Relaxed structures from a DFT study of an adlayer of atomic I on Ni(111)

They can include metastable forms and reference structures, such as a clean host or a free molecule. Learned potentials proposed many of the starting structures, and made any amorphous part.

A slab (INi64, net moment 39.8 μB), relaxed in rev-vdW-DF2 with the first 32 atoms held:
65
Lattice="9.8909 0 0 -4.9455 8.5658 0 0 0 22.5" pbc="T T F"
Ni 0 0 6
Ni 2.473 0 6
Ni 4.946 0 6
Ni 7.418 0 6
Ni -1.236 2.141 6
Ni 1.236 2.141 6
Ni 3.709 2.141 6
Ni 6.182 2.141 6
Ni -2.473 4.283 6
Ni 0 4.283 6
Ni 2.473 4.283 6
Ni 4.946 4.283 6
Ni -3.709 6.424 6
Ni -1.236 6.424 6
Ni 1.236 6.424 6
Ni 3.709 6.424 6
Ni 0 1.428 8.019
Ni 2.473 1.428 8.019
Ni 4.946 1.428 8.019
Ni 7.418 1.428 8.019
Ni -1.236 3.569 8.019
Ni 1.236 3.569 8.019
Ni 3.709 3.569 8.019
Ni 6.182 3.569 8.019
Ni -2.473 5.71 8.019
Ni 0 5.71 8.019
Ni 2.473 5.71 8.019
Ni 4.946 5.71 8.019
Ni -3.709 7.852 8.019
Ni -1.236 7.852 8.019
Ni 1.236 7.852 8.019
Ni 3.709 7.852 8.019
Ni 1.24 0.71 10.027
Ni 3.714 0.711 10.028
Ni 6.188 0.71 10.027
Ni 8.659 0.716 10.028
Ni 0.006 2.862 10.038
Ni 2.478 2.853 10.028
Ni 4.951 2.853 10.028
Ni 7.423 2.862 10.038
Ni -1.232 4.994 10.043
Ni 1.234 4.989 10.038
Ni 3.714 4.996 10.027
Ni 6.193 4.989 10.038
Ni -2.46 7.132 10.038
Ni -0.003 7.131 10.038
Ni 2.473 7.133 10.028
Ni 4.954 7.133 10.028
Ni 2.473 0.012 12.021
Ni 4.955 0.011 12.021
Ni 1.253 2.127 12.021
Ni 3.715 2.138 12.029
Ni 6.177 2.128 12.021
Ni 8.661 2.111 12.02
Ni 2.493 4.276 12.021
Ni 4.936 4.277 12.021
Ni 1.266 6.434 12.02
Ni 3.714 6.423 12.026
Ni 6.162 6.436 12.019
Ni -4.942 8.563 12.026
Ni 2.478 8.563 12.027
Ni 0.042 4.259 12.073
Ni 7.389 4.262 12.072
Ni -1.233 6.46 12.072
I -1.229 4.992 14.173

A slab (I2Ni64, net moment 39.4 μB), relaxed in rev-vdW-DF2 with the first 32 atoms held:
66
Lattice="9.8909 0 0 -4.9455 8.5658 0 0 0 22.5" pbc="T T F"
Ni 0 0 6
Ni 2.473 0 6
Ni 4.946 0 6
Ni 7.418 0 6
Ni -1.236 2.141 6
Ni 1.236 2.141 6
Ni 3.709 2.141 6
Ni 6.182 2.141 6
Ni -2.473 4.283 6
Ni 0 4.283 6
Ni 2.473 4.283 6
Ni 4.946 4.283 6
Ni -3.709 6.424 6
Ni -1.236 6.424 6
Ni 1.236 6.424 6
Ni 3.709 6.424 6
Ni 0 1.428 8.019
Ni 2.473 1.428 8.019
Ni 4.946 1.428 8.019
Ni 7.418 1.428 8.019
Ni -1.236 3.569 8.019
Ni 1.236 3.569 8.019
Ni 3.709 3.569 8.019
Ni 6.182 3.569 8.019
Ni -2.473 5.71 8.019
Ni 0 5.71 8.019
Ni 2.473 5.71 8.019
Ni 4.946 5.71 8.019
Ni -3.709 7.852 8.019
Ni -1.236 7.852 8.019
Ni 1.236 7.852 8.019
Ni 3.709 7.852 8.019
Ni 1.242 0.707 10.031
Ni 6.187 0.707 10.031
Ni 2.478 2.85 10.022
Ni 7.423 2.85 10.022
Ni 0.005 2.851 10.023
Ni 4.95 2.851 10.023
Ni -1.23 4.998 10.026
Ni 1.243 5.007 10.042
Ni 3.715 4.998 10.026
Ni 6.188 5.007 10.042
Ni -2.47 7.139 10.037
Ni 0.009 7.139 10.037
Ni 2.476 7.139 10.037
Ni 4.954 7.139 10.037
Ni 3.714 0.698 10.056
Ni 8.66 0.698 10.056
Ni -1.231 2.164 12.019
Ni 1.241 2.166 12.015
Ni 3.714 2.164 12.019
Ni 6.186 2.166 12.015
Ni -2.46 4.264 12.022
Ni 0.002 4.265 12.023
Ni 2.486 4.264 12.022
Ni 4.947 4.265 12.022
Ni -1.229 6.396 12.011
Ni 3.716 6.396 12.011
Ni -0.018 0.03 12.058
Ni 2.503 0.029 12.058
Ni 4.927 0.029 12.058
Ni 7.449 0.029 12.059
Ni 1.244 6.366 12.069
Ni 6.189 6.365 12.069
I -3.698 7.833 14.158
I 1.248 7.834 14.159

A slab (I2Ni64, net moment 39.5 μB), relaxed in rev-vdW-DF2 with the first 32 atoms held:
66
Lattice="9.8909 0 0 -4.9455 8.5658 0 0 0 22.5" pbc="T T F"
Ni 0 0 6
Ni 2.473 0 6
Ni 4.946 0 6
Ni 7.418 0 6
Ni -1.236 2.141 6
Ni 1.236 2.141 6
Ni 3.709 2.141 6
Ni 6.182 2.141 6
Ni -2.473 4.283 6
Ni 0 4.283 6
Ni 2.473 4.283 6
Ni 4.946 4.283 6
Ni -3.709 6.424 6
Ni -1.236 6.424 6
Ni 1.236 6.424 6
Ni 3.709 6.424 6
Ni 0 1.428 8.019
Ni 2.473 1.428 8.019
Ni 4.946 1.428 8.019
Ni 7.418 1.428 8.019
Ni -1.236 3.569 8.019
Ni 1.236 3.569 8.019
Ni 3.709 3.569 8.019
Ni 6.182 3.569 8.019
Ni -2.473 5.71 8.019
Ni 0 5.71 8.019
Ni 2.473 5.71 8.019
Ni 4.946 5.71 8.019
Ni -3.709 7.852 8.019
Ni -1.236 7.852 8.019
Ni 1.236 7.852 8.019
Ni 3.709 7.852 8.019
Ni 3.714 0.707 10.036
Ni 6.178 0.705 10.041
Ni 8.664 0.714 10.031
Ni 0.005 2.847 10.031
Ni 2.465 2.843 10.042
Ni 7.434 2.846 10.036
Ni 4.95 2.852 10.022
Ni -1.231 5.004 10.041
Ni 1.24 4.993 10.026
Ni 3.713 4.994 10.024
Ni 6.187 4.995 10.022
Ni -2.465 7.137 10.036
Ni 0.002 7.137 10.038
Ni 2.478 7.137 10.026
Ni 4.952 7.151 10.042
Ni 1.251 0.705 10.056
Ni 3.73 2.166 12.012
Ni 6.177 2.158 12.015
Ni 0.013 4.286 12.011
Ni 2.492 4.292 12.022
Ni 4.947 4.282 12.025
Ni 7.402 4.279 12.015
Ni 1.265 6.408 12.019
Ni 3.71 6.403 12.022
Ni 6.171 6.394 12.013
Ni 2.476 8.553 12.01
Ni 2.467 0.004 12.055
Ni 4.996 0.022 12.062
Ni 1.276 2.173 12.062
Ni 8.611 2.166 12.055
Ni -1.231 6.37 12.062
Ni 4.938 8.516 12.062
I -0.025 1.442 14.153
I -1.154 7.804 14.166

A slab (I2Ni64, net moment 39.6 μB), relaxed in rev-vdW-DF2 with the first 32 atoms held:
66
Lattice="9.8909 0 0 -4.9455 8.5658 0 0 0 22.5" pbc="T T F"
Ni 0 0 6
Ni 2.473 0 6
Ni 4.946 0 6
Ni 7.418 0 6
Ni -1.236 2.141 6
Ni 1.236 2.141 6
Ni 3.709 2.141 6
Ni 6.182 2.141 6
Ni -2.473 4.283 6
Ni 0 4.283 6
Ni 2.473 4.283 6
Ni 4.946 4.283 6
Ni -3.709 6.424 6
Ni -1.236 6.424 6
Ni 1.236 6.424 6
Ni 3.709 6.424 6
Ni 0 1.428 8.019
Ni 2.473 1.428 8.019
Ni 4.946 1.428 8.019
Ni 7.418 1.428 8.019
Ni -1.236 3.569 8.019
Ni 1.236 3.569 8.019
Ni 3.709 3.569 8.019
Ni 6.182 3.569 8.019
Ni -2.473 5.71 8.019
Ni 0 5.71 8.019
Ni 2.473 5.71 8.019
Ni 4.946 5.71 8.019
Ni -3.709 7.852 8.019
Ni -1.236 7.852 8.019
Ni 1.236 7.852 8.019
Ni 3.709 7.852 8.019
Ni 1.236 0.711 10.021
Ni 3.709 0.711 10.021
Ni 6.181 0.718 10.037
Ni 8.655 0.717 10.035
Ni -0.006 2.848 10.035
Ni 4.951 2.849 10.036
Ni 2.473 2.868 10.038
Ni 7.418 2.853 10.042
Ni -1.242 4.99 10.035
Ni 1.236 4.994 10.036
Ni 3.709 4.994 10.035
Ni 6.188 4.991 10.036
Ni -2.473 7.135 10.02
Ni 0.013 7.127 10.038
Ni 2.473 7.135 10.036
Ni 4.932 7.127 10.039
Ni 1.246 2.116 12.016
Ni 3.7 2.116 12.016
Ni 0.001 4.279 12.009
Ni 4.946 4.28 12.009
Ni -3.694 6.439 12.016
Ni -1.25 6.439 12.015
Ni -4.922 8.565 12.016
Ni -2.472 8.562 12.027
Ni -0.023 8.565 12.016
Ni 2.473 8.562 12.009
Ni -1.202 2.119 12.075
Ni 6.149 2.119 12.076
Ni 2.474 4.227 12.065
Ni -2.473 4.316 12.074
Ni 1.19 6.447 12.065
Ni 3.756 6.447 12.065
I 7.42 2.852 14.182
I 2.473 5.705 14.154

A slab (I2Ni64, net moment 39.8 μB), relaxed in rev-vdW-DF2 with the first 32 atoms held:
66
Lattice="9.8909 0 0 -4.9455 8.5658 0 0 0 22.5" pbc="T T F"
Ni 0 0 6
Ni 2.473 0 6
Ni 4.946 0 6
Ni 7.418 0 6
Ni -1.236 2.141 6
Ni 1.236 2.141 6
Ni 3.709 2.141 6
Ni 6.182 2.141 6
Ni -2.473 4.283 6
Ni 0 4.283 6
Ni 2.473 4.283 6
Ni 4.946 4.283 6
Ni -3.709 6.424 6
Ni -1.236 6.424 6
Ni 1.236 6.424 6
Ni 3.709 6.424 6
Ni 0 1.428 8.019
Ni 2.473 1.428 8.019
Ni 4.946 1.428 8.019
Ni 7.418 1.428 8.019
Ni -1.236 3.569 8.019
Ni 1.236 3.569 8.019
Ni 3.709 3.569 8.019
Ni 6.182 3.569 8.019
Ni -2.473 5.71 8.019
Ni 0 5.71 8.019
Ni 2.473 5.71 8.019
Ni 4.946 5.71 8.019
Ni -3.709 7.852 8.019
Ni -1.236 7.852 8.019
Ni 1.236 7.852 8.019
Ni 3.709 7.852 8.019
Ni 1.244 0.711 10.022
Ni 3.721 0.71 10.034
Ni 6.185 0.709 10.036
Ni 8.653 0.704 10.033
Ni 0.002 2.85 10.023
Ni 7.416 2.847 10.033
Ni 2.482 2.858 10.034
Ni 4.96 2.857 10.044
Ni -1.229 4.993 10.022
Ni 1.248 4.993 10.034
Ni 3.713 4.992 10.036
Ni 6.181 4.987 10.033
Ni -2.47 7.133 10.023
Ni 0.009 7.141 10.034
Ni 2.487 7.14 10.044
Ni 4.943 7.13 10.033
Ni 0.024 0.004 12.013
Ni -1.206 2.149 12.018
Ni 1.232 2.127 12.017
Ni 3.691 2.123 12.009
Ni -2.449 4.286 12.013
Ni -0.009 4.275 12.018
Ni -3.678 6.432 12.018
Ni -1.24 6.41 12.017
Ni 1.218 6.407 12.009
Ni -2.482 8.558 12.018
Ni 6.202 2.16 12.06
Ni 2.443 4.259 12.068
Ni 4.982 4.276 12.061
Ni 3.729 6.443 12.06
Ni -0.03 8.542 12.068
Ni 2.51 8.559 12.061
I 6.173 0.697 14.177
I 3.699 4.981 14.177

A slab (I3Ni64, net moment 39.2 μB), relaxed in rev-vdW-DF2 with the first 32 atoms held:
67
Lattice="9.8909 0 0 -4.9455 8.5658 0 0 0 22.5" pbc="T T F"
Ni 0 0 6
Ni 2.473 0 6
Ni 4.946 0 6
Ni 7.418 0 6
Ni -1.236 2.141 6
Ni 1.236 2.141 6
Ni 3.709 2.141 6
Ni 6.182 2.141 6
Ni -2.473 4.283 6
Ni 0 4.283 6
Ni 2.473 4.283 6
Ni 4.946 4.283 6
Ni -3.709 6.424 6
Ni -1.236 6.424 6
Ni 1.236 6.424 6
Ni 3.709 6.424 6
Ni 0 1.428 8.019
Ni 2.473 1.428 8.019
Ni 4.946 1.428 8.019
Ni 7.418 1.428 8.019
Ni -1.236 3.569 8.019
Ni 1.236 3.569 8.019
Ni 3.709 3.569 8.019
Ni 6.182 3.569 8.019
Ni -2.473 5.71 8.019
Ni 0 5.71 8.019
Ni 2.473 5.71 8.019
Ni 4.946 5.71 8.019
Ni -3.709 7.852 8.019
Ni -1.236 7.852 8.019
Ni 1.236 7.852 8.019
Ni 3.709 7.852 8.019
Ni 1.244 0.709 10.019
Ni 3.718 0.71 10.028
Ni 6.184 0.711 10.028
Ni 8.658 0.708 10.019
Ni 4.952 2.85 10.034
Ni 0.006 2.855 10.019
Ni -1.233 4.997 10.028
Ni 1.244 4.996 10.028
Ni 3.713 4.994 10.034
Ni 6.19 4.994 10.034
Ni -2.465 7.132 10.028
Ni 2.477 7.132 10.028
Ni 2.491 2.858 10.054
Ni 7.413 2.858 10.054
Ni 0.006 7.135 10.066
Ni 4.952 7.121 10.054
Ni 0.006 0.019 12.018
Ni 2.455 0.01 12.004
Ni 7.448 0.009 12.005
Ni -1.207 2.125 12.017
Ni 1.223 2.126 12.018
Ni 0.007 4.253 12.005
Ni 4.952 4.279 12.001
Ni 1.225 6.431 12.049
Ni 3.677 2.143 12.059
Ni 6.23 2.143 12.061
Ni 2.466 4.241 12.059
Ni 7.441 4.241 12.061
Ni -1.21 6.431 12.051
Ni 3.742 6.451 12.059
Ni 6.165 6.451 12.059
Ni 0.008 8.539 12.051
I 4.954 1.427 14.169
I -2.468 5.703 14.169
I 2.492 5.699 14.168

A slab (I3Ni64, net moment 39.4 μB), relaxed in rev-vdW-DF2 with the first 32 atoms held:
67
Lattice="9.8909 0 0 -4.9455 8.5658 0 0 0 22.5" pbc="T T F"
Ni 0 0 6
Ni 2.473 0 6
Ni 4.946 0 6
Ni 7.418 0 6
Ni -1.236 2.141 6
Ni 1.236 2.141 6
Ni 3.709 2.141 6
Ni 6.182 2.141 6
Ni -2.473 4.283 6
Ni 0 4.283 6
Ni 2.473 4.283 6
Ni 4.946 4.283 6
Ni -3.709 6.424 6
Ni -1.236 6.424 6
Ni 1.236 6.424 6
Ni 3.709 6.424 6
Ni 0 1.428 8.019
Ni 2.473 1.428 8.019
Ni 4.946 1.428 8.019
Ni 7.418 1.428 8.019
Ni -1.236 3.569 8.019
Ni 1.236 3.569 8.019
Ni 3.709 3.569 8.019
Ni 6.182 3.569 8.019
Ni -2.473 5.71 8.019
Ni 0 5.71 8.019
Ni 2.473 5.71 8.019
Ni 4.946 5.71 8.019
Ni -3.709 7.852 8.019
Ni -1.236 7.852 8.019
Ni 1.236 7.852 8.019
Ni 3.709 7.852 8.019
Ni 3.716 0.708 10.033
Ni 8.664 0.713 10.028
Ni 0.005 2.848 10.028
Ni 2.468 2.844 10.039
Ni 7.433 2.847 10.046
Ni 4.954 2.854 10.028
Ni 1.239 4.994 10.019
Ni 3.724 4.988 10.036
Ni 6.187 4.99 10.028
Ni -2.464 7.135 10.033
Ni 0.002 7.137 10.029
Ni 2.477 7.137 10.019
Ni 4.953 7.147 10.039
Ni 1.252 0.705 10.056
Ni 6.179 0.72 10.054
Ni -1.243 4.996 10.054
Ni 8.647 2.146 12.044
Ni 3.71 2.152 12.002
Ni 0.028 4.288 12.007
Ni 2.472 4.296 12.016
Ni 1.263 6.409 12.015
Ni 3.697 6.418 12.016
Ni 6.173 6.418 12.002
Ni 2.482 8.539 12.007
Ni 2.47 0.002 12.059
Ni 4.992 0.002 12.056
Ni 6.187 2.111 12.055
Ni 1.275 2.171 12.062
Ni -2.444 4.294 12.055
Ni 4.902 4.308 12.058
Ni -1.214 6.383 12.056
Ni 4.94 8.517 12.063
I 0.032 1.409 14.172
I 6.137 3.595 14.166
I -1.152 7.803 14.179

A slab (I3Ni64, net moment 39.5 μB), relaxed in rev-vdW-DF2 with the first 32 atoms held:
67
Lattice="9.8909 0 0 -4.9455 8.5658 0 0 0 22.5" pbc="T T F"
Ni 0 0 6
Ni 2.473 0 6
Ni 4.946 0 6
Ni 7.418 0 6
Ni -1.236 2.141 6
Ni 1.236 2.141 6
Ni 3.709 2.141 6
Ni 6.182 2.141 6
Ni -2.473 4.283 6
Ni 0 4.283 6
Ni 2.473 4.283 6
Ni 4.946 4.283 6
Ni -3.709 6.424 6
Ni -1.236 6.424 6
Ni 1.236 6.424 6
Ni 3.709 6.424 6
Ni 0 1.428 8.019
Ni 2.473 1.428 8.019
Ni 4.946 1.428 8.019
Ni 7.418 1.428 8.019
Ni -1.236 3.569 8.019
Ni 1.236 3.569 8.019
Ni 3.709 3.569 8.019
Ni 6.182 3.569 8.019
Ni -2.473 5.71 8.019
Ni 0 5.71 8.019
Ni 2.473 5.71 8.019
Ni 4.946 5.71 8.019
Ni -3.709 7.852 8.019
Ni -1.236 7.852 8.019
Ni 1.236 7.852 8.019
Ni 3.709 7.852 8.019
Ni 1.247 0.713 10.027
Ni 6.187 0.706 10.028
Ni 8.651 0.704 10.032
Ni 0.016 2.848 10.033
Ni 2.479 2.846 10.029
Ni 4.942 2.845 10.038
Ni 7.423 2.864 10.032
Ni -1.234 4.996 10.028
Ni 1.242 5.005 10.039
Ni 3.715 4.993 10.023
Ni 6.191 4.997 10.03
Ni 2.475 7.137 10.03
Ni 4.962 7.129 10.039
Ni 3.727 0.703 10.054
Ni -2.467 7.148 10.052
Ni -0.005 7.128 10.053
Ni 9.888 0 12.004
Ni -1.229 2.137 12.007
Ni 6.199 2.145 12.004
Ni 0.01 4.267 12.006
Ni 2.487 4.283 12.011
Ni 4.945 4.281 12.012
Ni 3.72 6.41 12.012
Ni 4.951 0.011 12.056
Ni 7.47 0.019 12.056
Ni 1.2 2.163 12.055
Ni 3.752 2.169 12.061
Ni 7.426 4.228 12.056
Ni -1.213 6.414 12.054
Ni 1.258 6.374 12.061
Ni 6.143 6.433 12.062
Ni -2.477 8.552 12.054
I 2.455 1.516 14.172
I -2.529 5.637 14.173
I 1.344 7.819 14.174

A slab (I3Ni64, net moment 39.4 μB), relaxed in rev-vdW-DF2 with the first 32 atoms held:
67
Lattice="9.8909 0 0 -4.9455 8.5658 0 0 0 22.5" pbc="T T F"
Ni 0 0 6
Ni 2.473 0 6
Ni 4.946 0 6
Ni 7.418 0 6
Ni -1.236 2.141 6
Ni 1.236 2.141 6
Ni 3.709 2.141 6
Ni 6.182 2.141 6
Ni -2.473 4.283 6
Ni 0 4.283 6
Ni 2.473 4.283 6
Ni 4.946 4.283 6
Ni -3.709 6.424 6
Ni -1.236 6.424 6
Ni 1.236 6.424 6
Ni 3.709 6.424 6
Ni 0 1.428 8.019
Ni 2.473 1.428 8.019
Ni 4.946 1.428 8.019
Ni 7.418 1.428 8.019
Ni -1.236 3.569 8.019
Ni 1.236 3.569 8.019
Ni 3.709 3.569 8.019
Ni 6.182 3.569 8.019
Ni -2.473 5.71 8.019
Ni 0 5.71 8.019
Ni 2.473 5.71 8.019
Ni 4.946 5.71 8.019
Ni -3.709 7.852 8.019
Ni -1.236 7.852 8.019
Ni 1.236 7.852 8.019
Ni 3.709 7.852 8.019
Ni 1.254 0.704 10.033
Ni 3.715 0.705 10.026
Ni 6.175 0.711 10.049
Ni 8.661 0.719 10.029
Ni -0.002 2.847 10.028
Ni 4.957 2.846 10.032
Ni 2.48 2.864 10.035
Ni 7.423 2.852 10.036
Ni -1.237 5.004 10.049
Ni 1.241 4.993 10.032
Ni 3.715 4.993 10.033
Ni 6.195 4.992 10.032
Ni -2.462 7.138 10.026
Ni 0.018 7.128 10.049
Ni 2.478 7.136 10.032
Ni 4.941 7.128 10.035
Ni 0.01 0.002 12.008
Ni 1.24 2.131 12.008
Ni 3.71 2.139 12.003
Ni 0.014 4.264 12.003
Ni 4.951 4.279 12.008
Ni -3.706 6.425 12.003
Ni 2.496 8.562 12.003
Ni 2.436 0.021 12.058
Ni 4.975 0.015 12.053
Ni -1.198 2.119 12.075
Ni 6.17 2.134 12.066
Ni 2.481 4.229 12.06
Ni -2.473 4.297 12.066
Ni -1.234 6.391 12.053
Ni 1.235 6.425 12.055
Ni 3.76 6.444 12.06
I 7.43 2.849 14.194
I 2.559 5.661 14.173
I -1.264 7.868 14.166

A slab (I4Ni64, net moment 39 μB), relaxed in rev-vdW-DF2 with the first 32 atoms held:
68
Lattice="9.8909 0 0 -4.9455 8.5658 0 0 0 22.5" pbc="T T F"
Ni 0 0 6
Ni 2.473 0 6
Ni 4.946 0 6
Ni 7.418 0 6
Ni -1.236 2.141 6
Ni 1.236 2.141 6
Ni 3.709 2.141 6
Ni 6.182 2.141 6
Ni -2.473 4.283 6
Ni 0 4.283 6
Ni 2.473 4.283 6
Ni 4.946 4.283 6
Ni -3.709 6.424 6
Ni -1.236 6.424 6
Ni 1.236 6.424 6
Ni 3.709 6.424 6
Ni 0 1.428 8.019
Ni 2.473 1.428 8.019
Ni 4.946 1.428 8.019
Ni 7.418 1.428 8.019
Ni -1.236 3.569 8.019
Ni 1.236 3.569 8.019
Ni 3.709 3.569 8.019
Ni 6.182 3.569 8.019
Ni -2.473 5.71 8.019
Ni 0 5.71 8.019
Ni 2.473 5.71 8.019
Ni 4.946 5.71 8.019
Ni -3.709 7.852 8.019
Ni -1.236 7.852 8.019
Ni 1.236 7.852 8.019
Ni 3.709 7.852 8.019
Ni 1.235 0.711 10.025
Ni 3.712 0.711 10.025
Ni 6.181 0.711 10.025
Ni 8.657 0.711 10.025
Ni 0 2.85 10.025
Ni 4.946 2.85 10.025
Ni -1.238 4.994 10.025
Ni 1.239 4.994 10.025
Ni 3.708 4.994 10.025
Ni 6.184 4.994 10.025
Ni -2.472 7.133 10.025
Ni 2.473 7.133 10.025
Ni 2.473 2.851 10.067
Ni 7.419 2.851 10.067
Ni 0 7.134 10.067
Ni 4.946 7.135 10.067
Ni 0.002 4.279 11.992
Ni 4.948 4.279 11.992
Ni -2.47 8.562 11.992
Ni 2.475 8.562 11.992
Ni 1.256 2.147 12.052
Ni 3.691 2.148 12.052
Ni 6.202 2.147 12.052
Ni 8.637 2.148 12.052
Ni 2.474 4.255 12.052
Ni 7.42 4.255 12.052
Ni -1.217 6.43 12.052
Ni 1.219 6.431 12.052
Ni 3.729 6.431 12.052
Ni 6.164 6.431 12.052
Ni 0.002 8.539 12.052
Ni 4.947 8.539 12.052
I 0.001 1.421 14.178
I 4.947 1.421 14.179
I -2.472 5.703 14.178
I 2.474 5.703 14.178

A slab (I4Ni64, net moment 39.4 μB), relaxed in rev-vdW-DF2 with the first 32 atoms held:
68
Lattice="9.8909 0 0 -4.9455 8.5658 0 0 0 22.5" pbc="T T F"
Ni 0 0 6
Ni 2.473 0 6
Ni 4.946 0 6
Ni 7.418 0 6
Ni -1.236 2.141 6
Ni 1.236 2.141 6
Ni 3.709 2.141 6
Ni 6.182 2.141 6
Ni -2.473 4.283 6
Ni 0 4.283 6
Ni 2.473 4.283 6
Ni 4.946 4.283 6
Ni -3.709 6.424 6
Ni -1.236 6.424 6
Ni 1.236 6.424 6
Ni 3.709 6.424 6
Ni 0 1.428 8.019
Ni 2.473 1.428 8.019
Ni 4.946 1.428 8.019
Ni 7.418 1.428 8.019
Ni -1.236 3.569 8.019
Ni 1.236 3.569 8.019
Ni 3.709 3.569 8.019
Ni 6.182 3.569 8.019
Ni -2.473 5.71 8.019
Ni 0 5.71 8.019
Ni 2.473 5.71 8.019
Ni 4.946 5.71 8.019
Ni -3.709 7.852 8.019
Ni -1.236 7.852 8.019
Ni 1.236 7.852 8.019
Ni 3.709 7.852 8.019
Ni 1.249 0.707 10.043
Ni 3.714 0.709 10.024
Ni 8.662 0.712 10.024
Ni 0.005 2.85 10.024
Ni 7.431 2.848 10.043
Ni 4.953 2.853 10.024
Ni 1.244 4.995 10.024
Ni 3.722 4.989 10.043
Ni 6.187 4.991 10.024
Ni -2.466 7.136 10.024
Ni 0.013 7.131 10.043
Ni 2.478 7.133 10.024
Ni 6.178 0.716 10.051
Ni 2.468 2.858 10.051
Ni -1.241 4.999 10.051
Ni 4.941 7.141 10.051
Ni 2.463 0.005 12.045
Ni 3.716 2.137 11.997
Ni 8.646 2.147 12.044
Ni 0.008 4.279 11.997
Ni 4.936 4.288 12.044
Ni -3.702 6.42 11.997
Ni 1.228 6.429 12.044
Ni 2.48 8.561 11.997
Ni 4.977 0.012 12.054
Ni 6.187 2.108 12.054
Ni 1.268 2.154 12.054
Ni -2.442 4.295 12.054
Ni 2.478 4.251 12.054
Ni -1.231 6.391 12.054
Ni 3.74 6.436 12.053
Ni 4.95 8.532 12.054
I 0.023 1.413 14.178
I 6.205 3.556 14.178
I 2.498 5.697 14.178
I -1.212 7.838 14.178

A slab (I4Ni64, net moment 39 μB), relaxed in rev-vdW-DF2 with the first 32 atoms held:
68
Lattice="9.8909 0 0 -4.9455 8.5658 0 0 0 22.5" pbc="T T F"
Ni 0 0 6
Ni 2.473 0 6
Ni 4.946 0 6
Ni 7.418 0 6
Ni -1.236 2.141 6
Ni 1.236 2.141 6
Ni 3.709 2.141 6
Ni 6.182 2.141 6
Ni -2.473 4.283 6
Ni 0 4.283 6
Ni 2.473 4.283 6
Ni 4.946 4.283 6
Ni -3.709 6.424 6
Ni -1.236 6.424 6
Ni 1.236 6.424 6
Ni 3.709 6.424 6
Ni 0 1.428 8.019
Ni 2.473 1.428 8.019
Ni 4.946 1.428 8.019
Ni 7.418 1.428 8.019
Ni -1.236 3.569 8.019
Ni 1.236 3.569 8.019
Ni 3.709 3.569 8.019
Ni 6.182 3.569 8.019
Ni -2.473 5.71 8.019
Ni 0 5.71 8.019
Ni 2.473 5.71 8.019
Ni 4.946 5.71 8.019
Ni -3.709 7.852 8.019
Ni -1.236 7.852 8.019
Ni 1.236 7.852 8.019
Ni 3.709 7.852 8.019
Ni 1.24 0.712 10.025
Ni 3.717 0.711 10.025
Ni 6.186 0.712 10.025
Ni 8.662 0.711 10.025
Ni 0.007 2.851 10.025
Ni 4.953 2.851 10.025
Ni -1.232 4.995 10.025
Ni 1.244 4.994 10.025
Ni 3.713 4.995 10.025
Ni 6.19 4.994 10.025
Ni -2.466 7.133 10.025
Ni 2.48 7.134 10.025
Ni 2.48 2.852 10.067
Ni 7.425 2.852 10.066
Ni 0.007 7.135 10.066
Ni 4.953 7.135 10.067
Ni 0.007 4.28 11.992
Ni 4.952 4.28 11.992
Ni -2.466 8.563 11.992
Ni 2.48 8.563 11.993
Ni 1.265 2.149 12.052
Ni 3.7 2.148 12.052
Ni 6.21 2.149 12.052
Ni 8.645 2.148 12.052
Ni 2.482 4.257 12.053
Ni 7.427 4.257 12.052
Ni -1.209 6.432 12.052
Ni 1.227 6.431 12.052
Ni 3.737 6.432 12.053
Ni 6.173 6.431 12.052
Ni 0.009 8.54 12.052
Ni 4.954 8.54 12.052
I 0.014 1.422 14.178
I 4.958 1.421 14.178
I -2.459 5.704 14.179
I 2.486 5.705 14.179

A slab (I4Ni64, net moment 39.7 μB), relaxed in rev-vdW-DF2 with the first 32 atoms held:
68
Lattice="9.8909 0 0 -4.9455 8.5658 0 0 0 22.5" pbc="T T F"
Ni 0 0 6
Ni 2.473 0 6
Ni 4.946 0 6
Ni 7.418 0 6
Ni -1.236 2.141 6
Ni 1.236 2.141 6
Ni 3.709 2.141 6
Ni 6.182 2.141 6
Ni -2.473 4.283 6
Ni 0 4.283 6
Ni 2.473 4.283 6
Ni 4.946 4.283 6
Ni -3.709 6.424 6
Ni -1.236 6.424 6
Ni 1.236 6.424 6
Ni 3.709 6.424 6
Ni 0 1.428 8.019
Ni 2.473 1.428 8.019
Ni 4.946 1.428 8.019
Ni 7.418 1.428 8.019
Ni -1.236 3.569 8.019
Ni 1.236 3.569 8.019
Ni 3.709 3.569 8.019
Ni 6.182 3.569 8.019
Ni -2.473 5.71 8.019
Ni 0 5.71 8.019
Ni 2.473 5.71 8.019
Ni 4.946 5.71 8.019
Ni -3.709 7.852 8.019
Ni -1.236 7.852 8.019
Ni 1.236 7.852 8.019
Ni 3.709 7.852 8.019
Ni 1.233 0.706 10.042
Ni 3.717 0.708 10.04
Ni 6.192 0.707 10.024
Ni 0.011 2.845 10.044
Ni 2.475 2.848 10.02
Ni 4.945 2.853 10.03
Ni 7.43 2.85 10.022
Ni -1.229 4.992 10.024
Ni 3.711 4.998 10.022
Ni 6.202 4.995 10.033
Ni -2.467 7.148 10.045
Ni 0.01 7.136 10.023
Ni 2.482 7.13 10.043
Ni 4.952 7.134 10.027
Ni 8.657 0.709 10.07
Ni 1.23 4.996 10.051
Ni 4.931 0.013 12.032
Ni 1.226 2.151 12.042
Ni 3.754 2.179 12.041
Ni 6.187 2.15 11.996
Ni 2.488 4.28 12
Ni 4.954 4.276 12.002
Ni 7.396 4.289 12.041
Ni -3.668 6.409 12.038
Ni -1.226 6.42 11.997
Ni 7.426 0.008 12.062
Ni 8.656 2.107 12.056
Ni 0.026 4.29 12.057
Ni 1.244 6.383 12.054
Ni 3.708 6.396 12.051
Ni 4.946 8.547 12.068
Ni -2.456 8.552 12.06
I 2.553 1.583 14.179
I -1.288 3.574 14.173
I 5.037 6.879 14.208
I 1.132 7.813 14.18
